Relaxed structures from a DFT study of a free-standing 0.66 nm thick (100) film of CoSi (P213); 12 atomic layers, both faces Co/Si-terminated and cut 0.87 Å above the next Co/Si layer, with 5.2 N atoms/nm² adsorbed in an ordered layer on the top face

They can include metastable forms, forms that only their symmetry keeps from distorting, and reference structures, such as a clean host or a free molecule. Many lattices were held, and may come from another functional.

A film (6 Co, 1 N and 6 Si atoms), relaxed in PBEsol:
13
Lattice="4.3833 0 0 0 4.3833 0 0 0 20.3" pbc="T T F"
Si 1.449 2.734 7.623
Co 0.649 0.554 7.697
Si 2.845 0.615 8.256
Co 3.68 2.768 8.456
Si 0.661 1.456 9.783
Co 1.547 3.664 9.752
Si 3.687 3.684 10.54
Co 2.795 1.517 10.656
Co 0.604 0.588 11.937
Si 1.474 2.831 11.996
Si 2.739 0.451 12.781
Co 3.734 2.812 12.784
N 3.316 1.627 13.902

A film (6 Co, 1 N and 6 Si atoms), relaxed in PBEsol:
13
Lattice="4.3833 0 0 0 4.3833 0 0 0 20.3" pbc="T T F"
Si 1.431 2.851 7.644
Co 0.627 0.669 7.698
Si 2.824 0.726 8.283
Co 3.66 2.891 8.451
Si 0.643 1.567 9.784
Co 1.519 3.768 9.78
Co 2.785 1.604 10.619
Si 3.663 3.734 10.574
Co 0.548 0.697 11.884
Si 1.646 3.091 12.098
Co 3.824 2.84 12.719
Si 2.678 0.817 12.857
N 1.138 1.87 13.311

A film (6 Co, 1 N and 6 Si atoms), relaxed in PBEsol:
13
Lattice="4.3833 0 0 0 4.3833 0 0 0 20.3" pbc="T T F"
Co 0.741 0.583 7.636
Si 1.546 2.761 7.585
Si 2.94 0.645 8.198
Co 3.779 2.8 8.399
Co 1.631 3.713 9.693
Si 0.74 1.486 9.759
Si 3.778 3.722 10.494
Co 2.891 1.52 10.552
Si 1.647 2.92 11.934
Co 0.693 0.642 12.035
Co 3.842 2.897 12.613
Si 2.768 0.899 12.825
N 4.008 4.365 13.592

A film (6 Co, 1 N and 6 Si atoms), relaxed in PBEsol:
13
Lattice="4.3833 0 0 0 4.3833 0 0 0 20.3" pbc="T T F"
Si 1.44 2.827 7.645
Co 0.634 0.64 7.684
Si 2.832 0.703 8.267
Co 3.671 2.866 8.478
Si 0.659 1.536 9.77
Co 1.529 3.763 9.784
Co 2.784 1.589 10.585
Si 3.662 3.761 10.588
Co 0.685 0.676 11.917
Si 1.437 2.86 12.076
Co 3.671 2.928 12.709
Si 3.031 0.857 12.799
N 2.049 3.946 13.369

A film (6 Co, 1 N and 6 Si atoms), relaxed in r2SCAN:
13
Lattice="4.3833 0 0 0 4.3833 0 0 0 20.3" pbc="T T F"
Si 1.444 2.824 7.648
Co 0.633 0.636 7.683
Si 2.829 0.703 8.265
Co 3.673 2.862 8.482
Si 0.665 1.536 9.765
Co 1.53 3.762 9.782
Co 2.789 1.592 10.591
Si 3.666 3.762 10.588
Co 0.677 0.67 11.917
Si 1.443 2.855 12.074
Co 3.677 2.923 12.722
Si 3.033 0.858 12.808
N 2.023 3.97 13.345

A film (6 Co, 1 N and 6 Si atoms, net moment 3.3 μB), relaxed in r2SCAN:
13
Lattice="4.3833 0 0 0 4.3833 0 0 0 20.3" pbc="T T F"
Co 0.633 0.625 7.628
Si 1.465 2.832 7.603
Si 2.826 0.694 8.202
Co 3.694 2.846 8.489
Si 0.675 1.547 9.748
Co 1.562 3.792 9.776
Co 2.784 1.621 10.64
Si 3.685 3.769 10.572
Co 0.638 0.676 11.909
Si 1.433 2.857 12.109
Co 3.675 2.892 12.754
Si 3.005 0.848 12.86
N 2.009 3.953 13.38

A film (6 Co, 1 N and 6 Si atoms), relaxed in PBEsol:
13
Lattice="4.3833 0 0 0 4.3833 0 0 0 20.3" pbc="T T F"
Co 0.588 0.575 7.629
Si 1.394 2.755 7.562
Si 2.789 0.639 8.188
Co 3.63 2.789 8.39
Si 0.63 1.49 9.728
Co 1.525 3.695 9.664
Si 3.636 3.702 10.477
Co 2.746 1.562 10.557
Co 0.586 0.537 11.79
Si 1.411 2.795 12.19
Co 3.65 2.893 12.643
Si 2.84 0.589 12.702
N 2.291 2.009 13.571

A film (6 Co, 1 N and 6 Si atoms), relaxed in r2SCAN:
13
Lattice="4.3833 0 0 0 4.3833 0 0 0 20.3" pbc="T T F"
Co 0.587 0.571 7.627
Si 1.398 2.751 7.566
Si 2.789 0.64 8.181
Co 3.631 2.789 8.392
Si 0.63 1.491 9.721
Co 1.525 3.696 9.658
Si 3.634 3.704 10.478
Co 2.744 1.569 10.556
Co 0.584 0.538 11.782
Si 1.42 2.8 12.213
Co 3.655 2.9 12.65
Si 2.838 0.593 12.696
N 2.282 1.989 13.572

A film (6 Co, 1 N and 6 Si atoms, net moment 2.7 μB), relaxed in r2SCAN:
13
Lattice="4.3833 0 0 0 4.3833 0 0 0 20.3" pbc="T T F"
Si 1.408 2.771 7.522
Co 0.583 0.577 7.553
Si 2.779 0.636 8.136
Co 3.643 2.777 8.403
Co 1.525 3.734 9.65
Si 0.623 1.501 9.718
Si 3.633 3.706 10.468
Co 2.726 1.572 10.579
Co 0.582 0.528 11.788
Si 1.43 2.773 12.265
Si 2.815 0.591 12.708
Co 3.666 2.888 12.675
N 2.304 1.977 13.628
